Relaxed structures: P41212 SiO2(001) on P42/mnm SnO2(100)

2 cells of SiO2(001) on 3 of SnO2(100), with [100] along [010]; the film is strained by −3.0% and −4.1% in the plane and +0.6% along its normal. The learned potential PET-MAD placed the film on the substrate, for up to three pairs of terminations. DFT then relaxed up to 6 Å on each side of the interface, with the rest of the substrate held and the rest of the film rigid, and the same atoms of each slab alone.

The strained slab of P41212 SiO2(001) alone (44 O and 22 Si atoms), relaxed in r2SCAN+rVV10:
66
Lattice="0 4.7519 0 -9.6145 0 0 0 0 33.6" pbc="T T F"
O -0.549 0.064 7.382
Si -1.106 0.88 8.525
O -2.763 1.313 8.516
O -0.417 2.297 9.063
O -4.649 3.166 9.402
Si -3.704 1.88 9.617
O -1.077 0.062 10.047
Si -0.749 3.276 10.239
O -4.69 0.816 10.384
Si -5.252 4.052 10.623
O -2.428 2.729 10.741
O -6.82 3.73 10.899
O -9.338 3.098 11.508
Si -7.8 3.061 12.046
O -4.561 3.526 12.016
Si -3.091 2.96 12.264
O -7.449 1.553 12.549
O -3.048 1.428 12.697
O -2.346 3.83 13.377
O -7.576 3.895 13.429
Si -7.177 0.627 13.884
Si -2.369 0.627 13.884
O -5.641 0.868 14.296
O -0.833 0.868 14.296
O -8.046 1.007 15.188
O -3.238 1.007 15.188
Si -9.582 1.251 15.6
Si -4.774 1.251 15.6
O -4.999 2.792 16.006
O -0.192 2.792 16.006
O -5.163 0.418 16.924
O -0.356 0.418 16.924
Si -5.381 3.628 17.332
Si -0.574 3.628 17.332
O -6.918 3.389 17.744
O -2.111 3.389 17.744
O -9.319 3.25 18.636
O -4.512 3.25 18.636
Si -7.784 3.003 19.048
Si -2.976 3.003 19.048
O -7.562 1.462 19.453
O -2.755 1.462 19.453
O -7.393 3.837 20.372
O -2.586 3.837 20.372
Si -7.177 0.627 20.778
Si -2.369 0.627 20.778
O -5.641 0.868 21.19
O -0.833 0.868 21.19
O -8.039 1.028 22.084
O -3.231 1.028 22.084
Si -9.58 1.285 22.48
Si -4.773 1.285 22.48
O -4.986 2.838 22.858
O -0.179 2.838 22.858
O -5.158 0.463 23.82
O -0.35 0.463 23.82
Si -5.384 3.665 24.198
Si -0.577 3.665 24.198
O -6.935 3.413 24.566
O -2.128 3.413 24.566
O -9.305 3.188 25.464
O -4.498 3.188 25.464
Si -7.829 2.583 25.614
Si -3.022 2.583 25.614
O -7.411 1.356 26.39
O -2.604 1.356 26.39

The interface (92 O, 22 Si and 24 Sn atoms), relaxed in r2SCAN+rVV10:
138
Lattice="0 4.7519 0 -9.6145 0 0 0 0 51.84" pbc="T T F"
O -6.41 1.725 6.583
O -3.206 1.725 6.583
O -0.001 1.725 6.583
Sn -8.013 2.321 7.617
Sn -4.808 2.321 7.617
Sn -1.603 2.321 7.617
O -6.41 3.425 8.477
O -3.205 3.425 8.477
O 0 3.425 8.477
O -8.013 0.973 9.135
O -4.809 0.973 9.135
O -1.604 0.973 9.135
Sn -6.411 0.005 10.019
Sn -3.206 0.005 10.019
Sn -0.001 0.005 10.019
O -8.013 3.822 10.927
O -4.809 3.822 10.927
O -1.604 3.822 10.927
O -6.41 1.451 11.478
O -3.205 1.451 11.478
O 0 1.451 11.478
Sn -8.012 2.376 12.391
Sn -4.807 2.376 12.391
Sn -1.602 2.376 12.391
O -6.41 3.3 13.315
O -3.205 3.3 13.315
O 0 3.3 13.315
O -8.012 0.923 13.844
O -4.807 0.923 13.844
O -1.602 0.923 13.844
Sn -6.41 0 14.767
Sn -3.205 0 14.767
Sn 0 0 14.767
O -8.012 3.828 15.691
O -4.807 3.828 15.691
O -1.602 3.828 15.691
O -6.41 1.452 16.22
O -3.205 1.452 16.22
O 0 1.452 16.22
Sn -8.012 2.376 17.143
Sn -4.807 2.376 17.143
Sn -1.602 2.376 17.143
O -6.41 3.3 18.067
O -3.205 3.3 18.067
O 0 3.3 18.067
O -8.012 0.923 18.596
O -4.807 0.923 18.596
O -1.602 0.923 18.596
Sn -6.41 0 19.519
Sn -3.205 0 19.519
Sn 0 0 19.519
O -8.005 3.821 20.404
O -4.819 3.824 20.443
O -1.598 3.822 20.44
O -6.382 1.433 20.986
O -0.022 1.428 20.983
O -3.207 1.462 20.976
Sn -8.006 2.347 21.809
Sn -4.791 2.389 21.928
Sn -1.626 2.406 21.933
O -9.531 3.311 22.738
O -6.477 3.294 22.812
O -3.232 3.393 22.784
O -8.007 0.922 23.322
O -1.641 1.02 23.406
O -4.781 1.041 23.459
Sn -0.072 4.75 24.142
Sn -6.373 0.014 24.202
Sn -3.213 4.603 24.481
O -1.451 3.644 24.97
O -4.981 3.872 25.225
O -8.092 4.733 25.576
O -2.849 0.86 26.146
O -0.444 0.198 27.245
Si -8.498 4.583 27.192
Si -2.09 0.151 27.374
O -8.011 3.088 27.499
O -2.524 3.379 27.706
O -7.704 0.732 28.276
O -2.518 0.969 28.705
Si -8.012 2.212 28.86
Si -2.98 2.485 28.966
O -4.564 2.597 29.25
O -9.503 2.37 29.448
O -6.995 2.652 30.022
O -2.273 2.924 30.361
Si -5.481 2.943 30.533
Si -0.707 2.965 30.703
O -5.3 4.475 31.005
O -0.338 4.511 30.968
O -5.118 2.101 31.867
O -0.329 2.14 32.03
Si -4.863 0.575 32.322
Si -0.056 0.575 32.322
O -8.134 0.334 32.734
O -3.327 0.334 32.734
O -5.731 0.195 33.625
O -0.924 0.195 33.625
Si -7.268 4.703 34.037
Si -2.46 4.703 34.037
O -7.492 3.162 34.444
O -2.685 3.162 34.444
O -7.656 0.784 35.362
O -2.849 0.784 35.362
Si -7.874 2.326 35.769
Si -3.067 2.326 35.769
O -9.411 2.565 36.181
O -4.604 2.565 36.181
O -7.005 2.704 37.073
O -2.198 2.704 37.073
Si -5.469 2.951 37.485
Si -0.662 2.951 37.485
O -5.248 4.492 37.89
O -0.441 4.492 37.89
O -5.079 2.117 38.809
O -0.272 2.117 38.809
Si -4.863 0.575 39.216
Si -0.056 0.575 39.216
O -8.134 0.334 39.628
O -3.327 0.334 39.628
O -5.728 0.183 40.521
O -0.92 0.183 40.521
Si -7.267 4.677 40.922
Si -2.459 4.677 40.922
O -7.499 3.134 41.321
O -2.692 3.134 41.321
O -7.663 0.755 42.249
O -2.856 0.755 42.249
Si -7.896 2.306 42.646
Si -3.089 2.306 42.646
O -9.433 2.6 43.041
O -4.626 2.6 43.041
O -6.988 2.622 43.949
O -2.181 2.622 43.949
Si -5.532 2.015 44.248
Si -0.725 2.015 44.248
O -5.106 0.96 45.238
O -0.299 0.96 45.238

The strained slab of P41212 SiO2(001) alone (44 O and 22 Si atoms), relaxed in r2SCAN+rVV10:
66
Lattice="0 4.7519 0 -9.6145 0 0 0 0 33.6" pbc="T T F"
O -3.119 0.327 7.334
Si -2.363 4.518 8.518
O -0.619 4.65 8.498
O -7.87 3.038 8.825
O -2.413 2.938 9.001
Si -8.994 4.147 9.267
O -2.679 0.514 10.015
O -8.164 0.569 10.038
Si -7.914 2.132 10.175
Si -2.993 2.071 10.186
O -4.538 2.438 10.568
O -9.391 2.936 10.578
O -6.943 2.536 11.366
O -2.228 2.514 11.604
Si -5.412 2.9 11.82
Si -0.772 2.989 11.948
O -5.285 4.453 12.269
O -0.599 4.539 12.303
O -0.12 2.134 13.144
O -5.089 2.109 13.195
Si -4.861 0.57 13.585
Si -0.054 0.57 13.585
O -8.132 0.329 13.997
O -3.325 0.329 13.997
O -5.73 0.19 14.888
O -0.923 0.19 14.888
Si -7.266 4.697 15.3
Si -2.459 4.697 15.3
O -7.49 3.157 15.707
O -2.683 3.157 15.707
O -7.655 0.779 16.625
O -2.848 0.779 16.625
Si -7.873 2.32 17.032
Si -3.066 2.32 17.032
O -9.409 2.56 17.445
O -4.602 2.56 17.445
O -7.004 2.699 18.336
O -2.196 2.699 18.336
Si -5.468 2.946 18.748
Si -0.661 2.946 18.748
O -5.246 4.487 19.153
O -0.439 4.487 19.153
O -5.078 2.112 20.073
O -0.271 2.112 20.073
Si -4.861 0.57 20.479
Si -0.054 0.57 20.479
O -8.132 0.329 20.891
O -3.325 0.329 20.891
O -5.726 0.178 21.784
O -0.919 0.178 21.784
Si -7.265 4.672 22.185
Si -2.458 4.672 22.185
O -7.498 3.129 22.584
O -2.69 3.129 22.584
O -7.662 0.75 23.513
O -2.855 0.75 23.513
Si -7.894 2.301 23.909
Si -3.087 2.301 23.909
O -9.432 2.595 24.304
O -4.625 2.595 24.304
O -6.986 2.617 25.212
O -2.179 2.617 25.212
Si -5.531 2.009 25.511
Si -0.723 2.009 25.511
O -5.104 0.955 26.501
O -0.297 0.955 26.501
